Relaxed surfaces of CsSbF6 (R-3)

Miller indices refer to the conventional cell with roughly a = 7.9 Å, c = 8.1 Å. A slab's termination, or an adsorbate's site, needn't be the most stable one. Unless it was free, the lattice is the bulk crystal's, which may come from another functional.

A (11-20) slab (3 Cs, 18 F and 3 Sb atoms), relaxed in r2SCAN:
24
Lattice="5.2825 0 0 -1.148 6.959 0 0 0 27.234" pbc="T T F"
F 2.927 4.307 8.211
F 0.56 3.031 8.634
F 2.806 1.777 9.25
Cs 5.278 0.006 9.706
Sb 2.069 3.48 9.672
F 1.323 5.176 10.113
F 3.577 3.899 10.748
F 1.218 2.693 11.178
F 3.526 0.76 12.121
F -0.037 6.585 12.561
F 2.173 5.244 13.183
Sb 2.641 0 13.617
Cs -0.574 3.48 13.617
F 1.962 1.715 14.051
F 4.172 0.374 14.673
F 0.609 6.2 15.113
F 2.917 4.266 16.056
F 0.557 3.06 16.486
F 2.812 1.783 17.121
Cs -1.144 6.953 17.528
Sb 2.065 3.479 17.562
F 1.328 5.182 17.984
F 3.575 3.928 18.6
F 1.208 2.652 19.023

A (14-50) slab (7 Cs, 42 F and 7 Sb atoms), relaxed in r2SCAN:
56
Lattice="8.0946 0 0 2.6982 12.0156 0 0 0 28.0231" pbc="T T F"
F 5.889 6.136 8.292
F 8.221 7.567 8.262
F 8.13 5.3 9.61
Cs 3.028 6.889 9.642
Sb 7.056 6.871 9.578
F 5.996 8.437 9.605
F 5.212 3.274 9.722
F 2.89 1.852 9.781
F 5.948 6.146 10.948
F 8.203 7.635 10.894
F 3.022 4.174 11.026
F 5.136 1.011 11.1
Sb 4.07 2.583 11.056
Cs 8.111 2.605 11.073
F 2.846 9.51 11.199
F 5.081 11.045 11.213
F 2.951 1.901 12.432
F 5.206 3.353 12.372
F 2.81 11.854 12.418
Sb 3.937 10.328 12.525
Cs 7.955 10.279 12.498
F 5.023 8.773 12.605
F 8.363 5.15 12.713
F 2.485 6.712 12.664
F 8.312 7.525 13.912
F 2.784 9.619 13.855
F 5.012 11.137 13.862
Sb 1.349 6.008 14.012
Cs 5.396 6.008 14.012
F 2.48 4.49 14.111
F 5.78 0.879 14.161
F 8.009 2.397 14.169
F 2.43 6.866 15.31
F 5.77 3.243 15.418
F 8.308 5.304 15.359
Cs 2.837 1.737 15.525
Sb 6.855 1.687 15.498
F 7.983 0.162 15.605
F 7.842 10.114 15.591
F 5.587 8.663 15.651
F 5.712 0.97 16.81
F 7.947 2.505 16.824
F 5.657 11.004 16.923
F 7.77 7.841 16.997
Cs 2.681 9.411 16.951
Sb 6.723 9.433 16.967
F 2.59 4.381 17.129
F 4.845 5.869 17.075
F 7.903 10.163 18.243
F 5.581 8.742 18.301
F 4.796 3.579 18.418
Sb 3.737 5.145 18.445
Cs 7.765 5.126 18.381
F 2.662 6.715 18.413
F 4.904 5.88 19.732
F 2.572 4.449 19.761

A (10-10) slab (5 Cs, 30 F and 5 Sb atoms), relaxed in r2SCAN with the first 14 atoms held:
40
Lattice="7.866 0 0 0 8.0946 0 0 0 28.4059" pbc="T T F"
F 6.372 5.633 12.287
F 4.372 0.236 12.731
F 1.055 5.633 13.048
F 2.878 2.462 13.087
F 7.427 7.858 13.404
F 5.427 2.462 13.848
Sb 3.933 1.349 14.203
Cs 3.933 5.396 14.203
F 2.439 0.236 14.558
F 0.439 2.935 15.002
F 4.988 0.236 15.319
F 6.811 5.16 15.357
F 3.494 2.462 15.674
F 1.494 5.16 16.118
F 4.379 2.636 8.248
F 2.942 4.943 8.564
F 5.459 4.89 9.378
Sb 3.945 3.797 9.675
Cs 3.95 7.822 9.73
F 2.433 2.695 10.026
F 0.461 5.652 10.469
F 4.98 2.668 10.81
F 6.81 7.871 10.819
F 3.491 4.899 11.161
F 1.487 7.877 11.569
Cs 0.004 2.738 11.92
Sb 0.001 6.746 11.93
Sb -0.001 4.047 16.476
Cs 7.862 8.055 16.486
F 6.379 2.915 16.837
F 4.375 5.894 17.244
F 2.886 0.03 17.596
F 1.056 2.922 17.587
F 7.405 5.14 17.937
F 5.433 0.003 18.38
Cs 3.916 2.971 18.676
Sb 3.921 6.996 18.731
F 2.407 5.903 19.028
F 4.924 5.849 19.842
F 3.487 0.062 20.158

A (01-12) slab (3 Cs, 18 F and 3 Sb atoms), relaxed in r2SCAN:
24
Lattice="5.2825 0 0 0 7.866 0 0 0 26.7553" pbc="T T F"
F 2.241 4.381 8.243
F 0.662 2.389 9.179
F 0.003 5.022 9.572
Sb 1.508 3.923 9.908
Cs 4.107 7.859 9.953
F 3.027 2.854 10.334
F 2.39 5.413 10.714
F 0.809 3.489 11.623
F 1.597 0.406 11.651
F 0.039 6.367 12.631
F 4.668 1.04 12.983
Sb 0.919 0 13.378
Cs 3.561 3.933 13.378
F 2.454 6.826 13.772
F 1.8 1.499 14.125
F 1.029 4.377 15.132
F 0.241 7.46 15.104
F 4.731 2.453 16.041
F 4.095 5.012 16.421
Cs 3.014 0.007 16.803
Sb 0.331 3.943 16.848
F 1.836 2.844 17.184
F 1.177 5.477 17.576
F 4.88 3.485 18.513
